Relaxed structures from a DFT study of Mg on Ga's site at the threading screw (c-type) dislocation in GaN (P63mc)

They can include metastable forms and reference structures, such as a clean host or a free molecule. Learned potentials proposed many of the starting structures, and made any amorphous part.

The defect in the dipole's cell (Ga335MgN336, net moment 1 μB), relaxed in r2SCAN:
672
Lattice="17.5781 -19.2567 2.5678 20.6375 19.2567 -2.5087 0 0 10.3674" pbc="T T T"
N 15.38 13.3 -1.385
N 16.966 10.535 -1.336
N 23.313 10.563 -1.306
N 24.896 13.328 -1.294
N 20.138 10.554 -1.243
N 18.546 13.313 -1.186
N 21.722 13.324 -1.161
N 23.292 16.092 -0.991
Ga 13.749 8.698 -0.914
Ga 26.521 8.729 -0.894
N 20.116 16.083 -0.944
Ga 15.345 11.45 -0.796
Ga 15.343 5.949 -0.657
Ga 24.919 5.989 -0.685
Ga 16.94 8.702 -0.682
Ga 23.328 8.727 -0.671
Ga 24.925 11.476 -0.735
Ga 20.134 8.718 -0.599
Ga 18.535 11.458 -0.617
Ga 21.731 11.469 -0.598
Ga 16.934 14.205 -0.568
Ga 18.54 5.962 -0.509
Ga 21.729 5.98 -0.515
Ga 20.128 14.211 -0.458
Ga 23.322 14.22 -0.51
N 4.249 3.24 -0.251
Ga 16.951 3.212 -0.327
Ga 20.141 3.223 -0.279
Ga 23.318 3.248 -0.346
Ga 18.52 16.953 -0.235
Ga 21.706 16.963 -0.223
Ga 12.196 0.461 0.02
Ga 15.382 0.466 -0.008
Ga 18.564 0.468 0.004
Ga 21.732 0.478 0.016
Ga 24.854 0.524 -0.004
N 32.815 3.208 0.004
N 7.495 3.23 0.059
N 9.263 0.387 0.234
Ga 2.634 2.288 0.232
Ga 23.384 -2.262 0.392
Ga 5.828 2.286 0.353
Ga 34.462 2.258 0.388
N 28.261 -3.168 0.497
Ga 13.825 -2.284 0.48
N 9.052 5.951 0.504
N 31.238 5.974 0.466
N 29.613 3.241 0.62
Ga 26.563 -2.241 0.679
Ga 31.26 2.246 0.652
N 10.62 8.706 0.699
N 29.657 8.731 0.729
Ga 24.98 -5.011 0.799
N 8.947 -3.146 0.773
N 10.738 3.214 0.808
Ga 32.873 5.019 0.845
N 7.43 -5.926 0.915
Ga 12.243 -5.023 0.905
Ga 10.634 -2.244 0.936
Ga 9.05 2.385 0.872
Ga 7.394 5.032 0.873
N 28.068 5.968 0.92
N 12.221 5.945 0.973
N 13.792 8.698 1.042
Ga 10.651 -7.77 1.137
Ga 26.568 -7.779 1.088
N 26.486 8.732 1.061
Ga 28.15 -4.998 1.205
N 31.382 -3.169 1.162
Ga 8.986 7.78 1.152
N 15.389 11.445 1.157
N 24.899 11.496 1.22
N 5.813 -3.165 1.314
N 26.512 3.17 1.326
Ga 29.722 5.04 1.302
N 15.37 5.921 1.299
N 24.906 5.955 1.271
N 16.962 8.689 1.272
N 23.314 8.721 1.284
N 18.552 11.466 1.337
Ga 9.063 -4.985 1.359
N 13.798 3.137 1.438
Ga 10.582 5.024 1.392
N 18.549 5.935 1.445
N 21.725 5.955 1.439
N 20.136 8.71 1.355
N 21.725 11.48 1.356
N 16.975 14.226 1.386
N 23.309 14.252 1.445
Ga 7.478 -7.771 1.493
Ga 29.738 -7.791 1.452
N 34.52 -3.172 1.525
Ga 29.736 -2.228 1.539
Ga 12.162 7.787 1.539
Ga 28.114 7.804 1.536
N 20.138 14.236 1.496
N 28.46 0.437 1.576
N 16.969 3.166 1.63
N 23.32 3.205 1.608
Ga 31.324 -5.045 1.691
N 7.162 -0.372 1.661
N 20.148 3.182 1.676
Ga 13.755 10.536 1.651
Ga 26.523 10.565 1.711
N 18.548 16.992 1.719
N 21.714 17.001 1.731
Ga 5.877 -5.032 1.782
N 4.164 -0.391 1.805
Ga 28.173 2.337 1.8
Ga 26.53 5.051 1.804
Ga 15.346 7.782 1.841
Ga 24.931 7.809 1.842
Ga 15.366 13.259 1.845
Ga 7.397 -2.253 1.887
N 1.024 -0.411 1.855
N 32.886 -0.381 1.88
N 36.071 -0.414 1.926
N 29.594 -0.235 1.928
N 15.409 0.394 1.947
N 24.904 0.456 1.915
Ga 13.75 5.027 1.869
Ga 16.949 10.527 1.894
Ga 23.334 10.558 1.924
Ga 24.929 13.317 1.934
N 12.248 0.289 1.976
N 18.579 0.417 1.96
N 21.751 0.426 1.97
Ga 18.543 7.791 1.996
Ga 21.735 7.808 1.998
Ga 20.139 10.547 1.988
Ga 18.542 13.286 2.043
Ga 12.229 2.218 2.054
Ga 16.948 5.041 2.097
Ga 23.331 5.068 2.08
Ga 21.734 13.3 2.069
Ga 4.25 -2.28 2.187
Ga 32.91 -2.299 2.162
N 2.619 2.35 2.188
Ga 20.143 5.051 2.16
Ga 23.324 16.056 2.236
N 15.398 -16.033 2.306
N 18.61 -16.024 2.251
N 17.015 -2.339 2.277
N 20.207 -2.329 2.262
N 23.415 -2.321 2.349
Ga 8.804 0.342 2.308
Ga 15.379 2.287 2.317
Ga 24.918 2.309 2.269
N 34.443 2.338 2.348
N 5.805 2.379 2.302
Ga 20.13 16.039 2.284
N 13.835 -2.363 2.432
Ga 18.561 2.298 2.395
Ga 21.748 2.308 2.389
N 17.001 -13.292 2.502
N 20.212 -13.286 2.51
N 18.612 -5.074 2.485
N 21.811 -5.064 2.538
N 18.608 -10.551 2.606
N 17.01 -7.815 2.629
N 20.212 -7.808 2.618
N 15.418 -5.082 2.582
N 26.663 -2.383 2.626
Ga 2.603 0.461 2.59
Ga 5.718 0.474 2.583
N 31.229 2.402 2.64
N 13.791 -13.294 2.651
N 23.426 -13.289 2.692
N 15.403 -10.555 2.682
N 21.815 -10.548 2.685
Ga 17.001 -0.455 2.699
Ga 20.175 -0.447 2.701
Ga 23.373 -0.418 2.717
Ga 34.494 0.439 2.695
Ga 31.401 0.532 2.726
Ga 37.66 0.451 2.669
Ga 17.017 -16.976 2.803
N 13.813 -7.817 2.792
N 23.412 -7.804 2.76
N 25.005 -5.058 2.752
Ga 13.843 -0.461 2.752
Mg 26.588 -0.369 2.758
N 8.964 2.269 2.828
N 7.422 5.06 2.827
N 32.845 5.072 2.801
N 12.202 -10.536 2.905
N 25.017 -10.549 2.92
N 12.231 -5.092 2.857
N 10.678 -2.423 2.896
N 26.605 -7.794 3.044
Ga 18.617 -3.203 2.977
Ga 21.809 -3.187 3.016
Ga 4.203 3.213 2.976
Ga 15.419 -14.229 3.124
Ga 18.608 -14.222 3.059
Ga 21.794 -14.22 3.147
N 10.61 -7.772 3.094
Ga 15.443 -3.211 3.065
Ga 10.716 -0.536 3.106
N 9.032 7.767 3.11
Ga 17.016 -11.472 3.236
Ga 20.202 -11.466 3.24
Ga 17.027 -5.962 3.203
Ga 20.209 -5.951 3.184
N 28.217 -5.056 3.162
Ga 25.02 -3.162 3.2
Ga 32.873 3.196 3.224
Ga 15.43 -8.721 3.339
Ga 18.614 -8.713 3.256
Ga 21.797 -8.708 3.325
Ga 23.39 -5.944 3.318
N 9.01 -4.992 3.321
Ga 7.378 3.18 3.271
N 29.629 5.016 3.265
Ga 13.828 -11.471 3.384
Ga 23.385 -11.466 3.404
N 29.788 -7.798 3.409
Ga 13.853 -5.975 3.381
Ga 12.302 -3.241 3.362
N 10.627 4.971 3.353
Ga 24.976 -8.708 3.542
N 7.433 -7.755 3.451
N 29.925 -2.415 3.489
N 12.204 7.753 3.497
N 28.068 7.791 3.493
Ga 12.24 -8.704 3.566
Ga 26.56 -5.942 3.612
N 31.411 -5.076 3.64
N 13.791 10.528 3.607
Ga 10.654 -11.462 3.674
Ga 10.655 -5.934 3.723
N 5.844 -4.981 3.74
Ga 28.162 -3.206 3.698
Ga 8.98 5.926 3.728
Ga 31.285 5.938 3.694
N 26.488 10.562 3.667
N 7.429 -2.172 3.846
N 27.94 2.197 3.764
N 13.795 4.985 3.827
N 26.464 5.027 3.76
N 15.377 7.763 3.796
N 24.898 7.798 3.796
N 16.966 10.535 3.847
N 15.381 13.299 3.797
Ga 9.064 -8.695 3.896
Ga 28.15 -8.712 3.874
Ga 29.614 3.188 3.873
N 18.553 7.78 3.95
Ga 10.572 8.699 3.926
N 20.139 10.553 3.941
N 23.314 10.561 3.878
N 24.896 13.327 3.89
Ga 29.744 -5.967 4.042
Ga 9.08 -3.166 3.978
N 12.241 2.176 3.999
Ga 10.566 3.138 4.001
N 23.305 5.037 4.034
N 21.725 7.795 3.951
Ga 29.701 8.717 3.956
N 18.546 13.313 3.998
N 21.722 13.323 4.023
Ga 7.478 -5.931 4.143
N 32.99 -2.265 4.111
N 4.255 -2.233 4.143
N 16.966 5.012 4.051
N 20.139 5.027 4.113
Ga 28.102 5.966 4.148
N 24.87 2.265 4.231
Ga 12.154 5.931 4.2
N 20.116 16.083 4.24
N 23.292 16.092 4.193
Ga 29.795 -0.694 4.289
N 15.381 2.246 4.271
N 18.556 2.264 4.349
N 21.724 2.273 4.344
Ga 13.749 8.697 4.27
Ga 26.521 8.725 4.29
Ga 31.385 -3.297 4.396
Ga 15.346 11.45 4.387
Ga 24.926 11.474 4.448
Ga 5.897 -3.177 4.538
N 2.646 0.501 4.542
N 5.849 0.535 4.516
Ga 26.496 3.231 4.549
Ga 15.344 5.948 4.526
Ga 24.922 5.979 4.5
Ga 16.941 8.701 4.502
Ga 23.33 8.724 4.513
N 34.506 0.482 4.649
N 37.677 0.491 4.623
Ga 20.135 8.716 4.585
Ga 18.536 11.458 4.567
Ga 21.732 11.468 4.586
Ga 16.934 14.205 4.617
N 13.774 -0.51 4.708
N 16.974 -0.493 4.654
N 20.153 -0.486 4.655
N 23.31 -0.486 4.68
N 31.344 0.418 4.675
Ga 13.743 3.199 4.661
Ga 18.541 5.962 4.674
Ga 21.732 5.975 4.669
Ga 20.128 14.21 4.726
Ga 23.322 14.22 4.674
N 17.005 -16.919 4.76
Ga 34.526 -3.234 4.753
N 26.406 -0.533 4.811
Ga 23.324 3.234 4.834
N 18.598 -3.229 4.933
Ga 7.507 -0.403 4.9
Ga 27.975 0.478 4.941
N 4.249 3.24 4.933
Ga 16.952 3.211 4.856
Ga 20.143 3.222 4.904
Ga 18.518 16.954 4.949
N 18.604 -14.176 5.014
N 15.392 -3.234 5.022
N 21.804 -3.227 4.973
Ga 4.259 -0.45 5.039
Ga 21.705 16.963 4.961
N 15.404 -14.183 5.079
N 21.802 -14.167 5.101
N 20.212 -5.966 5.138
Ga 1.061 -0.463 5.084
Ga 32.926 -0.514 5.103
N 10.464 -0.407 5.086
N 17.005 -11.445 5.189
N 20.208 -11.44 5.193
N 18.609 -8.706 5.21
N 17.005 -5.97 5.157
N 25.017 -3.231 5.166
Ga 36.096 -0.478 5.153
Ga 12.197 0.461 5.204
Ga 15.383 0.466 5.175
Ga 18.566 0.468 5.188
Ga 21.737 0.477 5.192
Ga 24.886 0.482 5.185
N 7.495 3.23 5.242
N 32.815 3.212 5.186
N 13.803 -11.447 5.339
N 15.404 -8.708 5.294
N 21.815 -8.707 5.28
N 13.795 -5.965 5.338
N 23.418 -5.969 5.275
N 12.166 -3.208 5.326
N 23.412 -11.449 5.358
N 9.263 0.387 5.418
Ga 2.635 2.288 5.416
Ga 15.418 -16.061 5.533
Ga 18.603 -16.051 5.479
N 12.198 -8.705 5.523
N 25.018 -8.717 5.499
Ga 17.007 -2.286 5.506
Ga 20.195 -2.281 5.489
Ga 5.829 2.286 5.536
N 10.606 -11.469 5.632
N 26.622 -5.958 5.573
Ga 23.385 -2.271 5.566
Ga 34.465 2.261 5.571
Ga 17.012 -13.303 5.73
Ga 20.195 -13.296 5.739
N 10.59 -5.937 5.682
Ga 18.611 -5.036 5.715
N 28.256 -3.174 5.673
Ga 13.825 -2.285 5.664
N 9.052 5.95 5.687
N 31.23 5.962 5.651
Ga 18.608 -10.545 5.836
N 28.199 -8.727 5.832
Ga 20.204 -7.788 5.848
Ga 15.426 -5.04 5.813
Ga 21.798 -5.03 5.766
Ga 26.556 -2.24 5.818
Ga 31.264 2.259 5.843
N 29.58 3.201 5.814
Ga 13.831 -13.304 5.877
Ga 23.378 -13.301 5.918
Ga 15.423 -10.549 5.911
Ga 21.793 -10.543 5.915
N 9.02 -8.702 5.852
Ga 17.018 -7.793 5.859
N 10.62 8.704 5.883
N 29.655 8.728 5.912
Ga 13.832 -7.793 6.022
Ga 23.39 -7.787 5.989
N 29.794 -5.956 5.999
Ga 24.977 -5.02 5.976
N 8.947 -3.147 5.957
N 10.738 3.214 5.992
Ga 32.874 5.02 6.03
Ga 24.979 -10.552 6.147
Ga 12.237 -10.548 6.132
N 7.43 -5.927 6.099
Ga 12.243 -5.024 6.089
Ga 10.634 -2.245 6.12
Ga 9.05 2.385 6.056
Ga 7.394 5.032 6.057
N 28.062 5.962 6.101
N 12.221 5.945 6.157
N 13.792 8.697 6.225
N 26.485 8.73 6.245
Ga 10.649 -7.772 6.32
Ga 26.568 -7.782 6.269
N 31.381 -3.171 6.333
Ga 8.985 7.779 6.336
N 15.391 11.44 6.341
Ga 28.148 -5.002 6.376
N 24.899 11.495 6.404
Ga 9.063 -4.986 6.543
N 5.813 -3.165 6.497
N 26.497 3.168 6.509
Ga 29.709 5.023 6.48
N 15.371 5.92 6.483
N 24.903 5.953 6.454
N 16.963 8.687 6.456
N 20.137 8.707 6.539
N 23.314 8.72 6.467
N 18.552 11.465 6.52
N 21.725 11.48 6.539
Ga 29.738 -7.792 6.635
N 13.799 3.137 6.622
Ga 10.582 5.024 6.575
N 18.55 5.933 6.629
N 21.727 5.949 6.623
N 16.975 14.225 6.57
N 23.308 14.252 6.628
Ga 7.477 -7.772 6.677
N 34.518 -3.171 6.71
Ga 29.721 -2.249 6.736
Ga 12.162 7.786 6.723
Ga 28.114 7.801 6.72
N 20.137 14.236 6.679
N 7.162 -0.372 6.845
N 16.97 3.165 6.814
N 23.326 3.185 6.791
Ga 13.755 10.535 6.834
Ga 31.327 -5.043 6.872
N 28.269 0.356 6.915
N 20.15 3.179 6.86
Ga 26.523 10.564 6.894
N 18.545 16.992 6.902
N 21.712 17.001 6.915
Ga 5.876 -5.032 6.966
N 1.024 -0.411 7.039
N 4.164 -0.392 6.989
Ga 28.128 2.293 7.01
Ga 26.527 5.05 6.986
Ga 15.346 7.781 7.024
Ga 24.93 7.807 7.025
Ga 15.369 13.252 7.029
Ga 7.397 -2.254 7.07
N 32.882 -0.38 7.07
N 36.069 -0.414 7.111
N 15.41 0.394 7.131
N 18.583 0.417 7.143
Ga 13.75 5.027 7.053
Ga 16.95 10.525 7.078
Ga 23.334 10.558 7.107
Ga 24.929 13.317 7.118
N 29.563 -0.292 7.203
N 12.249 0.289 7.159
N 21.764 0.424 7.15
N 24.954 0.416 7.16
Ga 12.229 2.218 7.238
Ga 18.544 7.789 7.18
Ga 21.737 7.804 7.182
Ga 20.14 10.546 7.171
Ga 18.543 13.285 7.227
Ga 32.901 -2.302 7.347
Ga 16.948 5.04 7.281
Ga 20.143 5.049 7.344
Ga 23.334 5.058 7.261
Ga 21.734 13.3 7.252
N 18.611 -16.024 7.435
Ga 4.25 -2.281 7.371
N 20.207 -2.329 7.446
N 2.62 2.35 7.372
Ga 23.323 16.056 7.42
N 15.399 -16.031 7.49
N 17.015 -2.339 7.461
N 23.413 -2.329 7.528
Ga 8.804 0.342 7.492
Ga 15.38 2.287 7.501
Ga 24.929 2.313 7.461
N 34.446 2.339 7.531
N 5.805 2.38 7.486
Ga 20.128 16.04 7.467
N 13.835 -2.363 7.616
Ga 18.562 2.298 7.579
Ga 21.748 2.305 7.576
N 17.001 -13.291 7.685
N 20.212 -13.285 7.694
N 18.612 -5.073 7.669
N 21.811 -5.066 7.721
N 13.791 -13.294 7.834
N 18.608 -10.55 7.789
N 17.01 -7.815 7.813
N 20.212 -7.809 7.802
N 15.417 -5.082 7.766
N 26.649 -2.352 7.804
Ga 2.603 0.461 7.774
Ga 5.718 0.474 7.767
N 31.237 2.415 7.827
N 23.425 -13.289 7.876
N 15.402 -10.555 7.865
N 21.815 -10.547 7.869
N 23.413 -7.803 7.944
N 25.01 -5.054 7.934
Ga 13.844 -0.461 7.935
Ga 17.003 -0.455 7.882
Ga 20.177 -0.447 7.885
Ga 23.354 -0.438 7.915
Ga 26.546 -0.443 7.938
Ga 34.488 0.439 7.881
Ga 31.37 0.537 7.879
Ga 37.659 0.451 7.854
Ga 17.019 -16.975 7.987
N 13.811 -7.818 7.976
N 12.231 -5.092 8.041
N 8.964 2.269 8.011
N 7.422 5.06 8.011
N 32.85 5.076 7.986
N 25.017 -10.551 8.103
N 12.199 -10.541 8.088
N 10.678 -2.423 8.08
Ga 18.608 -14.222 8.243
N 26.603 -7.799 8.226
Ga 15.443 -3.211 8.249
Ga 18.616 -3.203 8.161
Ga 21.804 -3.191 8.201
Ga 4.204 3.213 8.159
Ga 15.419 -14.228 8.308
Ga 21.794 -14.22 8.331
N 10.609 -7.773 8.278
N 28.2 -5.064 8.338
Ga 10.716 -0.536 8.289
N 9.032 7.768 8.294
Ga 17.016 -11.472 8.419
Ga 20.202 -11.466 8.424
Ga 18.614 -8.713 8.44
Ga 17.027 -5.962 8.386
Ga 20.209 -5.952 8.368
Ga 24.998 -3.171 8.388
Ga 32.882 3.2 8.411
N 29.638 5.044 8.438
Ga 15.43 -8.721 8.523
Ga 21.797 -8.707 8.509
Ga 23.39 -5.943 8.501
N 9.009 -4.993 8.504
Ga 12.302 -3.242 8.546
Ga 7.378 3.18 8.455
N 10.627 4.971 8.537
Ga 13.828 -11.471 8.567
Ga 23.385 -11.467 8.588
N 7.433 -7.756 8.634
N 29.786 -7.799 8.592
Ga 13.853 -5.975 8.565
Ga 12.239 -8.706 8.749
Ga 24.975 -8.711 8.726
N 29.922 -2.506 8.669
N 12.204 7.753 8.681
N 28.069 7.798 8.677
Ga 26.554 -5.952 8.799
N 31.417 -5.091 8.822
N 13.791 10.529 8.79
N 26.488 10.565 8.85
Ga 10.65 -11.468 8.857
Ga 10.655 -5.935 8.906
N 5.844 -4.981 8.924
Ga 28.168 -3.239 8.91
N 26.463 5.049 8.941
Ga 8.979 5.926 8.912
Ga 31.293 5.951 8.875
N 7.428 -2.173 9.029
N 27.964 2.283 8.963
Ga 29.641 3.229 9.049
N 13.795 4.986 9.01
N 15.376 7.764 8.98
N 24.896 7.805 8.979
Ga 9.063 -8.696 9.079
Ga 28.148 -8.714 9.058
N 18.552 7.78 9.133
N 21.724 7.798 9.134
Ga 10.572 8.7 9.11
Ga 29.703 8.721 9.139
Ga 29.743 -5.97 9.223
Ga 9.08 -3.166 9.161
N 12.241 2.176 9.183
Ga 10.566 3.138 9.185
N 16.965 5.012 9.235
N 23.302 5.045 9.214
Ga 7.478 -5.931 9.326
N 32.98 -2.271 9.296
N 4.254 -2.234 9.326
Ga 29.725 -0.723 9.268
N 20.138 5.028 9.297
Ga 28.106 5.976 9.331
N 24.869 2.296 9.408
Ga 12.153 5.932 9.384
N 15.381 2.246 9.454
N 18.556 2.264 9.533
N 21.724 2.274 9.53
Ga 31.388 -3.317 9.592
Ga 5.896 -3.177 9.722
N 2.643 0.5 9.726
N 5.848 0.535 9.7
Ga 26.493 3.264 9.739
N 16.973 -0.493 9.837
N 20.151 -0.485 9.838
N 34.488 0.478 9.834
N 37.67 0.489 9.808
Ga 13.742 3.199 9.845
N 17.007 -16.919 9.944
Ga 34.522 -3.233 9.934
N 13.774 -0.51 9.891
N 23.3 -0.488 9.856
N 26.405 -0.456 9.916
N 31.287 0.398 9.851
Ga 28.006 0.543 9.996
N 18.599 -3.229 10.116
Ga 7.506 -0.404 10.084
N 18.605 -14.176 10.198
N 15.392 -3.234 10.205
N 21.807 -3.225 10.158
Ga 4.258 -0.45 10.223
N 15.405 -14.183 10.263
N 21.802 -14.167 10.285
N 17.006 -5.969 10.341
N 20.213 -5.965 10.322
N 25.026 -3.212 10.348
Ga 1.057 -0.463 10.267
Ga 32.888 -0.509 10.275
Ga 36.086 -0.478 10.335
N 10.464 -0.407 10.27
N 17.006 -11.444 10.373
N 20.209 -11.439 10.377
N 18.61 -8.705 10.393
N 13.805 -11.444 10.522
N 23.412 -11.448 10.542
N 15.405 -8.707 10.477
N 21.817 -8.704 10.463
N 13.796 -5.964 10.521
N 23.423 -5.962 10.458
N 12.166 -3.207 10.509
Ga 15.42 -16.061 10.716
Ga 18.604 -16.051 10.663
N 12.2 -8.702 10.706
N 25.018 -8.715 10.683
Ga 17.008 -2.285 10.69
Ga 20.196 -2.28 10.674
N 10.61 -11.46 10.813
N 26.624 -5.952 10.759
Ga 17.013 -13.303 10.914
Ga 20.196 -13.295 10.923
N 10.591 -5.935 10.866
Ga 18.612 -5.036 10.898
Ga 18.608 -10.544 11.02
N 9.021 -8.699 11.036
N 28.198 -8.726 11.016
Ga 17.019 -7.792 11.043
Ga 20.205 -7.787 11.032
Ga 15.427 -5.039 10.996
Ga 21.799 -5.028 10.951
Ga 13.835 -13.301 11.061
Ga 23.378 -13.301 11.102
Ga 15.425 -10.547 11.095
Ga 21.794 -10.542 11.098
Ga 13.834 -7.791 11.206
Ga 23.391 -7.783 11.173
N 29.792 -5.953 11.181
Ga 24.98 -10.551 11.331
Ga 12.24 -10.543 11.315
